Relaxed structures from a DFT study of CH2F2 adsorbed on hydroxylated anatase TiO2(001), with 4.7 terminal OH per nm²

They can include metastable forms and reference structures, such as a clean host or a free molecule. Learned potentials proposed many of the starting structures, and made any amorphous part.

A slab (CF2H14O78Ti36), relaxed in r2SCAN+rVV10 with the first 63 atoms held:
131
Lattice="11.3252 0 0 0 11.3252 0 0 0 29" pbc="T T F"
H 8.209 0.358 5
H 1.219 0.565 5.51
H 5.074 3.08 5.616
O 7.602 0.597 5.709
H 11.316 2.146 5.725
O 0.296 0.587 5.818
O 3.492 0.589 5.821
H 3.692 1.567 5.768
H 7.426 2.144 5.76
O 11.254 3.138 5.788
O 4.137 3.077 5.883
O 7.269 3.125 5.881
O 0.017 5.879 6.621
O 3.733 5.895 6.627
O 7.56 5.909 6.598
O 11.28 9.149 6.622
O 3.805 9.166 6.598
O 7.571 9.197 6.658
Ti 11.31 4.165 7.205
Ti 3.755 10.856 7.22
Ti 7.536 10.867 7.233
Ti 3.772 4.221 7.28
Ti 7.527 4.213 7.252
Ti 11.322 10.812 7.269
Ti -0.001 7.499 7.414
Ti 3.772 7.538 7.405
Ti 7.549 7.511 7.417
O 9.453 11.131 7.65
O 5.666 11.151 7.643
O 1.909 3.917 7.657
O 9.411 4.004 7.693
O 5.644 4.198 7.778
O 5.663 7.532 7.775
O 9.434 7.519 7.785
O 1.884 7.566 7.78
O 1.871 10.9 7.752
O 3.765 3.738 9.233
O 7.541 3.722 9.218
O 11.323 3.737 9.187
O 7.551 11.246 9.197
O 11.315 11.25 9.237
O 3.781 11.277 9.204
O 3.774 7.502 9.328
O 7.546 7.479 9.333
O 11.324 7.494 9.337
Ti 1.874 3.714 9.639
Ti 9.431 3.734 9.633
Ti 5.655 11.305 9.639
Ti 9.438 11.298 9.65
Ti 5.659 3.75 9.663
Ti 1.887 7.501 9.727
Ti 5.658 7.518 9.728
Ti 9.437 7.51 9.728
Ti 1.89 11.271 9.658
O 1.877 1.839 10.058
O 5.665 1.846 10.059
O 9.434 1.844 10.06
O 1.883 5.615 10.093
O 5.657 5.631 10.125
O 9.435 5.617 10.103
O 1.894 9.389 10.119
O 5.66 9.404 10.093
O 9.427 9.398 10.096
O 5.649 11.287 11.608
O 9.442 11.296 11.637
O 1.876 3.721 11.67
O 5.663 3.722 11.692
O 9.432 3.725 11.678
O 1.884 7.51 11.677
O 5.664 7.518 11.699
O 9.427 7.509 11.685
O 1.88 11.293 11.656
Ti 1.881 9.412 12.043
Ti 5.66 9.409 12.035
Ti 9.43 9.415 12.027
Ti 5.653 1.829 12.082
Ti 1.886 1.858 12.106
Ti 9.433 1.865 12.095
Ti 1.884 5.607 12.096
Ti 5.667 5.588 12.121
Ti 9.431 5.602 12.123
O 3.769 9.415 12.436
O 7.545 9.416 12.431
O 11.32 9.384 12.436
O 3.763 1.837 12.53
O 7.554 1.815 12.505
O 11.317 1.813 12.547
O 3.779 5.625 12.527
O 11.323 5.596 12.535
O 7.54 5.614 12.57
O 5.669 1.457 13.979
O 1.897 5.975 14.005
O 1.875 9.428 13.997
O 9.433 9.421 13.969
O 5.662 9.466 13.984
O 1.883 1.715 14.088
O 9.416 1.714 14.09
O 5.634 5.774 14.116
O 9.448 5.879 14.061
Ti 3.771 9.434 14.352
Ti 7.552 9.411 14.356
Ti 11.309 9.402 14.354
Ti 0.004 1.442 14.518
Ti 3.788 1.423 14.516
Ti 7.545 1.401 14.473
Ti 0.011 6.074 14.501
Ti 3.776 6.093 14.485
Ti 7.552 6.055 14.553
O 3.799 7.773 15.106
O 7.516 7.767 15.125
O 11.323 7.775 15.129
O 7.581 11.066 15.128
O 11.307 11.105 15.09
O 3.736 11.063 15.156
O 4.064 2.493 15.904
O 7.209 2.529 15.891
O 0.169 5.034 15.924
O 3.468 4.985 15.933
H 3.87 3.473 15.978
H 0.055 4.05 16.047
O 7.635 5.077 16.013
O 11.299 2.479 16.052
H 7.567 4.086 16.063
H 6.275 2.519 16.17
H 2.55 5.004 16.248
F 9.418 9.261 16.846
H 10.941 2.11 16.866
H 9.687 7.276 16.997
C 9.304 8.107 17.589
H 8.26 7.996 17.884
F 10.073 8.263 18.694

A slab (CF2H14O78Ti36), relaxed in r2SCAN+rVV10 with the first 63 atoms held:
131
Lattice="11.3252 0 0 0 11.3252 0 0 0 29" pbc="T T F"
H 8.209 0.358 5
H 1.219 0.565 5.51
H 5.074 3.08 5.616
O 7.602 0.597 5.709
H 11.316 2.146 5.725
O 0.296 0.587 5.818
O 3.492 0.589 5.821
H 3.692 1.567 5.768
H 7.426 2.144 5.76
O 11.254 3.138 5.788
O 4.137 3.077 5.883
O 7.269 3.125 5.881
O 0.017 5.879 6.621
O 3.733 5.895 6.627
O 7.56 5.909 6.598
O 11.28 9.149 6.622
O 3.805 9.166 6.598
O 7.571 9.197 6.658
Ti 11.31 4.165 7.205
Ti 3.755 10.856 7.22
Ti 7.536 10.867 7.233
Ti 3.772 4.221 7.28
Ti 7.527 4.213 7.252
Ti 11.322 10.812 7.269
Ti -0.001 7.499 7.414
Ti 3.772 7.538 7.405
Ti 7.549 7.511 7.417
O 9.453 11.131 7.65
O 5.666 11.151 7.643
O 1.909 3.917 7.657
O 9.411 4.004 7.693
O 5.644 4.198 7.778
O 5.663 7.532 7.775
O 9.434 7.519 7.785
O 1.884 7.566 7.78
O 1.871 10.9 7.752
O 3.765 3.738 9.233
O 7.541 3.722 9.218
O 11.323 3.737 9.187
O 7.551 11.246 9.197
O 11.315 11.25 9.237
O 3.781 11.277 9.204
O 3.774 7.502 9.328
O 7.546 7.479 9.333
O 11.324 7.494 9.337
Ti 1.874 3.714 9.639
Ti 9.431 3.734 9.633
Ti 5.655 11.305 9.639
Ti 9.438 11.298 9.65
Ti 5.659 3.75 9.663
Ti 1.887 7.501 9.727
Ti 5.658 7.518 9.728
Ti 9.437 7.51 9.728
Ti 1.89 11.271 9.658
O 1.877 1.839 10.058
O 5.665 1.846 10.059
O 9.434 1.844 10.06
O 1.883 5.615 10.093
O 5.657 5.631 10.125
O 9.435 5.617 10.103
O 1.894 9.389 10.119
O 5.66 9.404 10.093
O 9.427 9.398 10.096
O 5.644 11.286 11.601
O 9.436 11.296 11.637
O 1.868 3.722 11.672
O 5.667 3.722 11.694
O 9.434 3.724 11.68
O 1.889 7.511 11.673
O 5.66 7.517 11.7
O 9.426 7.509 11.687
O 1.885 11.295 11.656
Ti 1.884 9.413 12.04
Ti 5.655 9.408 12.031
Ti 9.428 9.414 12.029
Ti 5.651 1.826 12.078
Ti 1.883 1.86 12.104
Ti 9.43 1.864 12.097
Ti 1.883 5.611 12.098
Ti 5.669 5.587 12.126
Ti 9.434 5.602 12.127
O 3.769 9.417 12.436
O 7.542 9.417 12.424
O 11.32 9.391 12.425
O 3.76 1.849 12.531
O 7.55 1.818 12.507
O 11.314 1.809 12.547
O -0.001 5.606 12.539
O 3.78 5.616 12.532
O 7.542 5.618 12.578
O 5.663 1.393 13.961
O 1.898 6.017 13.998
O 1.878 9.418 13.992
O 9.431 9.417 13.973
O 5.659 9.465 13.982
O 1.881 1.704 14.092
O 9.411 1.695 14.093
O 5.637 5.779 14.12
O 9.453 5.87 14.069
Ti 7.543 9.402 14.348
Ti 11.316 9.409 14.341
Ti 3.77 9.431 14.356
Ti 0.002 1.434 14.514
Ti 3.788 1.413 14.508
Ti 7.535 1.379 14.47
Ti 0.014 6.102 14.508
Ti 3.775 6.096 14.487
Ti 7.559 6.053 14.562
O 3.805 7.774 15.116
O 7.531 7.767 15.128
O 11.303 7.796 15.15
O 7.593 11.045 15.145
O 11.294 11.088 15.103
O 3.726 11.057 15.163
O 7.145 2.525 15.848
O 4.108 2.506 15.871
O 3.445 4.978 15.921
O 0.226 5.051 15.919
O 11.295 2.516 16
H 3.872 3.477 15.958
H 0.164 4.05 15.968
H 7.537 4.062 16.042
O 7.636 5.053 16.013
H 6.198 2.528 16.09
H 2.527 5.004 16.24
H 10.622 2.431 16.693
H 9.654 5.153 17.631
F 9.324 3.19 17.883
C 9.65 4.416 18.432
F 10.895 4.301 18.954
H 8.938 4.616 19.232

A slab (CF2H14O78Ti36), relaxed in r2SCAN+rVV10 with the first 63 atoms held:
131
Lattice="11.3252 0 0 0 11.3252 0 0 0 29" pbc="T T F"
H 8.209 0.358 5
H 1.219 0.565 5.51
H 5.074 3.08 5.616
O 7.602 0.597 5.709
H 11.316 2.146 5.725
O 0.296 0.587 5.818
O 3.492 0.589 5.821
H 3.692 1.567 5.768
H 7.426 2.144 5.76
O 11.254 3.138 5.788
O 4.137 3.077 5.883
O 7.269 3.125 5.881
O 0.017 5.879 6.621
O 3.733 5.895 6.627
O 7.56 5.909 6.598
O 11.28 9.149 6.622
O 3.805 9.166 6.598
O 7.571 9.197 6.658
Ti 11.31 4.165 7.205
Ti 3.755 10.856 7.22
Ti 7.536 10.867 7.233
Ti 3.772 4.221 7.28
Ti 7.527 4.213 7.252
Ti 11.322 10.812 7.269
Ti -0.001 7.499 7.414
Ti 3.772 7.538 7.405
Ti 7.549 7.511 7.417
O 9.453 11.131 7.65
O 5.666 11.151 7.643
O 1.909 3.917 7.657
O 9.411 4.004 7.693
O 5.644 4.198 7.778
O 5.663 7.532 7.775
O 9.434 7.519 7.785
O 1.884 7.566 7.78
O 1.871 10.9 7.752
O 3.765 3.738 9.233
O 7.541 3.722 9.218
O 11.323 3.737 9.187
O 7.551 11.246 9.197
O 11.315 11.25 9.237
O 3.781 11.277 9.204
O 3.774 7.502 9.328
O 7.546 7.479 9.333
O 11.324 7.494 9.337
Ti 1.874 3.714 9.639
Ti 9.431 3.734 9.633
Ti 5.655 11.305 9.639
Ti 9.438 11.298 9.65
Ti 5.659 3.75 9.663
Ti 1.887 7.501 9.727
Ti 5.658 7.518 9.728
Ti 9.437 7.51 9.728
Ti 1.89 11.271 9.658
O 1.877 1.839 10.058
O 5.665 1.846 10.059
O 9.434 1.844 10.06
O 1.883 5.615 10.093
O 5.657 5.631 10.125
O 9.435 5.617 10.103
O 1.894 9.389 10.119
O 5.66 9.404 10.093
O 9.427 9.398 10.096
O 5.65 11.287 11.605
O 9.441 11.296 11.637
O 1.871 3.72 11.673
O 5.667 3.722 11.694
O 9.43 3.725 11.678
O 1.886 7.509 11.675
O 5.661 7.518 11.698
O 9.429 7.51 11.686
O 1.883 11.292 11.654
Ti 1.886 9.41 12.039
Ti 5.66 9.409 12.03
Ti 9.432 9.416 12.029
Ti 5.656 1.829 12.08
Ti 1.882 1.856 12.108
Ti 9.432 1.868 12.094
Ti 1.877 5.607 12.101
Ti 5.669 5.589 12.124
Ti 9.432 5.605 12.126
O 3.772 9.413 12.434
O 7.546 9.41 12.424
O 11.323 9.383 12.427
O 3.764 1.84 12.53
O 7.553 1.813 12.512
O 11.312 1.813 12.548
O 3.776 5.618 12.53
O 11.322 5.599 12.543
O 7.541 5.617 12.573
O 5.666 1.433 13.976
O 1.894 5.998 14.008
O 1.883 9.425 13.991
O 9.436 9.435 13.976
O 5.66 9.475 13.98
O 1.885 1.678 14.083
O 9.414 1.718 14.094
O 5.634 5.796 14.111
O 9.447 5.887 14.062
Ti 7.547 9.41 14.346
Ti 11.321 9.405 14.343
Ti 3.774 9.43 14.352
Ti 3.784 1.407 14.504
Ti 7.541 1.393 14.481
Ti 11.311 1.431 14.519
Ti 0.004 6.091 14.517
Ti 3.773 6.098 14.479
Ti 7.557 6.064 14.559
O 3.801 7.778 15.113
O 7.527 7.783 15.129
O 11.313 7.797 15.148
O -0.001 11.091 15.108
O 7.591 11.059 15.142
O 3.736 11.059 15.167
O 4.067 2.486 15.902
O 7.164 2.52 15.885
H 3.875 3.473 15.943
O 0.17 5.033 15.916
O 3.487 4.969 15.915
O 11.302 2.48 16.028
H 0.048 4.047 16.029
O 7.615 5.062 15.996
H 6.214 2.538 16.108
H 7.549 4.071 16.051
H 2.583 4.977 16.268
H 0.434 2.133 16.809
F 1.645 1.263 18.026
F 2.101 3.413 18.144
H 3.507 1.989 18.165
C 2.514 2.184 18.564
H 2.427 2.138 19.65
